Relaxed structures from a DFT study of these cases:
- As in place of one N atom in the top plane of the TiN(100) surface
- As in place of one N atom 2.1 Å below the TiN(100) surface
- As in place of one N atom 4.3 Å below the TiN(100) surface

They can include metastable forms, forms that only their symmetry keeps from distorting, and reference structures, such as a clean host or a free molecule. Many lattices were held, and may come from another functional. Learned potentials proposed many of the starting structures, and made any amorphous part.

A slab (1 As, 47 N and 48 Ti atoms), relaxed in rev-vdW-DF2 with the first 32 atoms held:
96
Lattice="8.4645 0 0 0 8.4645 0 0 0 24.1" pbc="T T F"
N 0 0 5.5
Ti 2.116 0 5.5
N 4.232 0 5.5
Ti 6.348 0 5.5
Ti 0 2.116 5.5
N 2.116 2.116 5.5
Ti 4.232 2.116 5.5
N 6.348 2.116 5.5
N 0 4.232 5.5
Ti 2.116 4.232 5.5
N 4.232 4.232 5.5
Ti 6.348 4.232 5.5
Ti 0 6.348 5.5
N 2.116 6.348 5.5
Ti 4.232 6.348 5.5
N 6.348 6.348 5.5
Ti 0 0 7.616
N 2.116 0 7.616
Ti 4.232 0 7.616
N 6.348 0 7.616
N 0 2.116 7.616
Ti 2.116 2.116 7.616
N 4.232 2.116 7.616
Ti 6.348 2.116 7.616
Ti 0 4.232 7.616
N 2.116 4.232 7.616
Ti 4.232 4.232 7.616
N 6.348 4.232 7.616
N 0 6.348 7.616
Ti 2.116 6.348 7.616
N 4.232 6.348 7.616
Ti 6.348 6.348 7.616
N 0 0.001 9.735
N 4.232 0 9.737
Ti 0 2.116 9.717
N 2.116 2.116 9.737
Ti 4.232 2.116 9.72
N 6.349 2.116 9.737
N 0 4.232 9.735
Ti 2.115 4.234 9.725
N 4.232 4.233 9.737
Ti 6.35 4.234 9.725
Ti 0 6.348 9.745
N 2.117 6.349 9.735
Ti 4.232 6.349 9.717
N 6.348 6.349 9.735
Ti 2.115 8.463 9.725
Ti 6.35 8.463 9.725
N 2.117 0.001 11.815
N 6.348 0.001 11.815
N 0 2.116 11.813
N 4.232 2.116 11.801
N 2.117 4.232 11.815
N 6.348 4.232 11.815
N 0 6.349 11.831
N 4.232 6.349 11.813
Ti 0 0.005 11.87
Ti 4.232 0.011 11.859
Ti 2.127 2.116 11.859
Ti 6.337 2.116 11.859
Ti 0 4.228 11.87
Ti 4.232 4.221 11.859
Ti 2.121 6.349 11.87
Ti 6.344 6.349 11.87
Ti 0 2.116 13.904
Ti 4.232 2.116 13.884
Ti 2.085 4.264 13.919
Ti 6.38 4.264 13.919
Ti 0 6.349 13.861
Ti 4.232 6.349 13.904
Ti 2.085 8.433 13.919
Ti 6.38 8.433 13.919
N 0 -0.001 13.995
N 4.232 0.005 13.957
N 2.121 2.116 13.957
N 6.344 2.116 13.957
N 0 4.233 13.995
N 4.232 4.228 13.957
N 2.115 6.349 13.995
N 6.349 6.349 13.995
Ti 4.232 0.036 15.926
Ti 2.152 2.116 15.926
Ti 6.313 2.116 15.926
Ti 4.232 4.197 15.926
Ti 0 0.114 16.003
Ti 0 4.118 16.003
Ti 2.23 6.349 16.003
Ti 6.234 6.348 16.003
N 2.135 0.018 16.072
N 6.33 0.018 16.073
N 0 2.116 16.14
N 4.232 2.116 16.104
N 2.134 4.214 16.072
N 6.33 4.214 16.072
N 4.232 6.348 16.14
As 0 6.349 17.365

A slab (1 As, 47 N and 48 Ti atoms), relaxed in rev-vdW-DF2 with the first 32 atoms held:
96
Lattice="8.4645 0 0 0 8.4645 0 0 0 24.1" pbc="T T F"
N 0 0 5.5
Ti 2.116 0 5.5
N 4.232 0 5.5
Ti 6.348 0 5.5
Ti 0 2.116 5.5
N 2.116 2.116 5.5
Ti 4.232 2.116 5.5
N 6.348 2.116 5.5
N 0 4.232 5.5
Ti 2.116 4.232 5.5
N 4.232 4.232 5.5
Ti 6.348 4.232 5.5
Ti 0 6.348 5.5
N 2.116 6.348 5.5
Ti 4.232 6.348 5.5
N 6.348 6.348 5.5
Ti 0 0 7.616
N 2.116 0 7.616
Ti 4.232 0 7.616
N 6.348 0 7.616
N 0 2.116 7.616
Ti 2.116 2.116 7.616
N 4.232 2.116 7.616
Ti 6.348 2.116 7.616
Ti 0 4.232 7.616
N 2.116 4.232 7.616
Ti 4.232 4.232 7.616
N 6.348 4.232 7.616
N 0 6.348 7.616
Ti 2.116 6.348 7.616
N 4.232 6.348 7.616
Ti 6.348 6.348 7.616
N 0 0 9.742
Ti 2.116 0.004 9.724
N 4.232 0 9.742
Ti 6.348 0.008 9.719
N 2.116 2.116 9.737
Ti 4.24 2.116 9.719
N 6.348 2.116 9.742
Ti 8.457 2.116 9.719
N 0 4.232 9.742
Ti 2.116 4.228 9.724
N 4.232 4.232 9.742
Ti 6.348 4.224 9.719
N 2.116 6.348 9.696
Ti 4.236 6.348 9.724
N 6.348 6.348 9.737
Ti 8.461 6.348 9.724
Ti 2.116 6.348 11.714
N 2.116 0.007 11.827
N 6.348 0.004 11.822
N 4.236 2.116 11.822
N 8.461 2.116 11.822
N 2.116 4.225 11.827
N 6.348 4.228 11.822
N 4.24 6.348 11.827
N 8.457 6.348 11.827
Ti 4.236 0.003 11.873
Ti 8.461 0.003 11.873
Ti 2.116 2.116 11.855
Ti 6.348 2.116 11.871
Ti 4.236 4.229 11.873
Ti 8.461 4.229 11.873
Ti 6.348 6.349 11.855
Ti 2.116 0.188 13.917
Ti 0.004 2.116 13.936
Ti 4.228 2.116 13.936
Ti 2.116 4.045 13.917
Ti 6.348 4.237 13.936
Ti 4.42 6.348 13.917
Ti 8.277 6.348 13.917
Ti 6.348 8.46 13.936
N 4.241 0.009 14.002
N 8.456 0.009 14.002
N 2.116 2.116 14.002
N 6.348 2.116 13.991
N 4.241 4.223 14.002
N 8.456 4.223 14.002
N 6.348 6.348 14.002
As 2.116 6.348 14.151
Ti -0.001 0.001 15.991
Ti 4.233 0.001 15.991
Ti 2.116 2.116 16.008
Ti 6.348 2.116 15.97
Ti 4.233 4.232 15.991
Ti 8.463 4.231 15.991
Ti 6.349 6.349 16.008
N 6.348 0.012 16.141
N 4.245 2.116 16.141
N 8.452 2.116 16.141
N 6.348 4.22 16.141
N 2.116 0.02 16.245
N 2.116 4.213 16.245
N 4.252 6.348 16.245
N 8.445 6.348 16.245
Ti 2.116 6.348 16.437

A slab (1 As, 47 N and 48 Ti atoms), relaxed in rev-vdW-DF2 with the first 32 atoms held:
96
Lattice="8.4645 0 0 0 8.4645 0 0 0 24.1" pbc="T T F"
N 0 0 5.5
Ti 2.116 0 5.5
N 4.232 0 5.5
Ti 6.348 0 5.5
Ti 0 2.116 5.5
N 2.116 2.116 5.5
Ti 4.232 2.116 5.5
N 6.348 2.116 5.5
N 0 4.232 5.5
Ti 2.116 4.232 5.5
N 4.232 4.232 5.5
Ti 6.348 4.232 5.5
Ti 0 6.348 5.5
N 2.116 6.348 5.5
Ti 4.232 6.348 5.5
N 6.348 6.348 5.5
Ti 0 0 7.616
N 2.116 0 7.616
Ti 4.232 0 7.616
N 6.348 0 7.616
N 0 2.116 7.616
Ti 2.116 2.116 7.616
N 4.232 2.116 7.616
Ti 6.348 2.116 7.616
Ti 0 4.232 7.616
N 2.116 4.232 7.616
Ti 4.232 4.232 7.616
N 6.348 4.232 7.616
N 0 6.348 7.616
Ti 2.116 6.348 7.616
N 4.232 6.348 7.616
Ti 6.348 6.348 7.616
Ti 4.232 2.116 9.563
Ti 0 2.116 9.709
N 2.103 2.116 9.746
N 6.362 2.116 9.746
Ti 2.111 4.237 9.741
N 4.232 4.246 9.746
Ti 6.353 4.237 9.741
Ti 0 6.348 9.734
Ti 4.232 6.348 9.71
Ti 2.111 8.46 9.741
N 4.232 8.451 9.746
Ti 6.353 8.46 9.741
N 0 4.233 9.762
N 2.115 6.348 9.762
N 6.349 6.348 9.762
N 0 8.464 9.762
N 0 2.116 11.843
N 4.232 6.348 11.843
Ti 1.925 2.116 11.942
As 4.232 2.116 11.885
Ti 6.54 2.116 11.942
Ti 0 4.248 11.913
N 2.102 4.246 11.87
N 6.362 4.246 11.87
Ti 4.232 4.424 11.942
N 0 6.348 11.855
Ti 2.1 6.348 11.913
Ti 6.364 6.348 11.913
Ti 4.232 8.273 11.942
Ti 0 8.449 11.913
N 2.102 8.451 11.87
N 6.362 8.451 11.87
Ti 2.122 0.006 13.989
Ti 6.342 0.006 13.989
Ti 0 2.116 14.015
N 0 4.236 14.034
Ti 2.122 4.226 13.989
Ti 6.342 4.226 13.989
Ti 0 6.348 13.975
N 2.112 6.348 14.034
Ti 4.232 6.348 14.015
N 6.352 6.348 14.034
N 0 8.46 14.034
N 2.101 2.116 14.068
N 6.363 2.116 14.068
N 4.232 4.247 14.069
N 4.232 8.449 14.068
Ti 4.232 2.116 14.218
Ti 0 4.252 16.013
Ti 2.096 6.348 16.013
Ti 6.368 6.348 16.013
Ti 0 8.445 16.013
Ti 2.1 2.116 16.059
Ti 6.364 2.116 16.059
Ti 4.232 4.248 16.059
Ti 4.232 8.449 16.059
N 0 2.116 16.198
N 2.108 4.24 16.193
N 6.356 4.24 16.193
N 0 6.348 16.18
N 4.232 6.348 16.198
N 2.108 8.457 16.193
N 6.356 8.457 16.193
N 4.232 2.116 16.324
